Computed properties of FrRbCuAgTe2 (C2/m)

FrRbCuAgTe2 was derived from FrKAg2Te2 (P-3m1; itself a constructed crystal) by replacing K by Rb, then replacing 50% of the Ag by Cu in an ordered pattern.

Method
Our DFT code relaxed the cell in HSE06, with our DFT code's soft PAW datasets, plane waves to 480 eV, Gaussian smearing of 0.02 eV, and energies, forces and stresses corrected to twice the k-points along each axis by r2SCAN's change. A copy was also relaxed with r2SCAN (our DFT code) and the machine-learned potential PET-MAD-S 1.6.

Computing times, on virtual CPUs of a shared AMD EPYC server
Method | k-points | One run
HSE06 (our DFT code) | 3×3×3 | 82 s on 4 CPUs
r2SCAN (our DFT code) | 5×5×5 | 2.4 min on 2 CPUs
r2SCAN+rVV10 (our DFT code) | 5×5×5 | 64 s on 2 CPUs
SCAN+rVV10 (VASP) | 5×5×5 | not given
HSEsol (our DFT code) | 4×4×4 | 88 s on 8 CPUs
PET-MAD-S 1.6 | n/a | under 1 s on 1 CPU
One run is the wall time to compute the 12-atom cell from scratch, at fixed geometry with those k-points, plus any analysis of its bands, orbitals and charges, which differs between methods. Semilocal runs correct the energies, forces and stresses of HSE06 (our DFT code) and HSEsol (our DFT code) for a coarse k-mesh, and a single run's time leaves them out.

Spin-orbit coupling is left out of the properties listed below, though the crystal holds Te. The HSE06 k-mesh is coarse, which can put its gap about 0.1 eV off.

Structure
The crystal is monoclinic, C2/m (No. 12), with a = 23.765 Å, b = 4.674 Å, c = 8.137 Å, β = 109.9°. Its sites are Rb 2a (0, 0, 0), 2d (0, 1/2, 1/2); Cu 4i (0.1180, 0, 0.787); Ag 4i (0.6183, 0, 0.281); Te 4i (0.1195, 0, 0.468), 4i (0.3824, 0, 0.062); Fr 4i (0.2479, 0, 0.247).

Properties
Property | HSE06 | r2SCAN | PET-MAD-S 1.6
Band gap (eV) | 1.25 | 0.74 | n/a
Formation energy (eV/atom) | −0.730 | −0.705 | −0.707
Volume per atom (Å³) | 35.42 | 34.90 | 34.95
Bulk modulus (GPa) | n/a | n/a | 26

In HSE06 the gap is direct in this ordered cell. OptB88-vdW in the program VASP disagrees on the band gap, giving 0.28 eV. PBEsol in our DFT code disagrees on the band gap, giving 0.35 eV.

Stability
At 0 K, HSE06 finds no imaginary vibration at the zone centre. Its HSE06 energy of mixing from FrRbAg2Te2 and FrRbCu2Te2 in the P-3m1 structure is +5 meV/atom.